Relaxed structures: P63/mmc Ti2AlN(0001) on P63/mmc Ru(10-10)

3 cells of Ti2AlN(0001) on 2 of Ru(10-10), with [01-10] along [1-21-3]; the film is strained by +4.8% and −4.4% in the plane and +0.1% along its normal. The learned potential PET-MAD placed the film on the substrate, for up to three pairs of terminations. DFT then relaxed up to 6 Å on each side of the interface, with the rest of the substrate held and the rest of the film rigid, and the same atoms of each slab alone.

The interface (6 Al, 6 N, 20 Ru and 12 Ti atoms), relaxed in r2SCAN+rVV10:
44
Lattice="2.6992 4.2669 0 -2.6992 4.2669 0 0 0 38.4" pbc="T T F"
Ru 0.001 3.196 7.598
Ru 0.001 7.463 7.598
Ru -1.348 5.33 8.259
Ru 1.352 5.33 8.259
Ru -1.35 3.199 9.783
Ru 1.349 3.199 9.783
Ru 0 1.065 10.553
Ru 0 5.332 10.553
Ru -0.001 3.2 12.137
Ru -0.001 7.466 12.137
Ru -1.35 5.332 12.904
Ru 1.349 5.334 12.904
Ru -1.346 3.199 14.47
Ru 1.337 3.199 14.473
Ru -0.002 1.069 15.2
Ru -0.002 5.329 15.199
Ru 0.001 7.465 16.719
Ru -0.005 3.199 16.849
Ru -1.35 5.332 17.523
Ru 1.348 5.332 17.523
Ti 0.049 7.463 19.346
Ti 0.032 1.767 19.57
Ti 0.032 4.625 19.57
N 0.95 3.196 20.682
N -1.796 4.61 20.723
N 0.903 6.048 20.723
Ti -0.895 3.196 21.855
Ti 1.823 4.607 21.856
Ti -0.876 6.051 21.856
Al 0.091 1.773 24.09
Al 0.091 4.617 24.09
Al 0.091 7.462 24.09
Ti -0.845 3.197 26.296
Ti 1.854 4.619 26.296
Ti -0.845 6.042 26.296
N 0.946 3.197 27.459
N -1.753 4.62 27.459
N 0.946 6.042 27.459
Ti 0.037 1.775 28.622
Ti 0.037 4.62 28.622
Ti 0.037 7.464 28.622
Al -0.915 3.198 30.852
Al 1.784 4.621 30.852
Al -0.915 6.043 30.852

The strained slab of P63/mmc Ti2AlN(0001) alone (6 Al, 6 N and 12 Ti atoms), relaxed in r2SCAN+rVV10:
24
Lattice="2.6992 4.2669 0 -2.6992 4.2669 0 0 0 25.6" pbc="T T F"
Ti 0.002 1.768 7.152
Ti 0.002 4.612 7.152
Ti 0.002 7.457 7.152
N 0.901 3.19 8.282
N -1.798 4.612 8.282
N 0.901 6.034 8.282
Ti -0.898 3.19 9.44
Ti 1.801 4.612 9.44
Ti -0.898 6.034 9.44
Al 0.063 1.767 11.679
Al 0.063 4.612 11.679
Al 0.063 7.456 11.679
Ti -0.873 3.191 13.886
Ti 1.826 4.613 13.886
Ti -0.873 6.036 13.886
N 0.919 3.192 15.048
N -1.781 4.614 15.048
N 0.918 6.036 15.048
Ti 0.009 1.769 16.211
Ti 0.009 4.614 16.211
Ti 0.009 7.458 16.211
Al -0.943 3.192 18.441
Al 1.756 4.615 18.441
Al -0.943 6.037 18.441
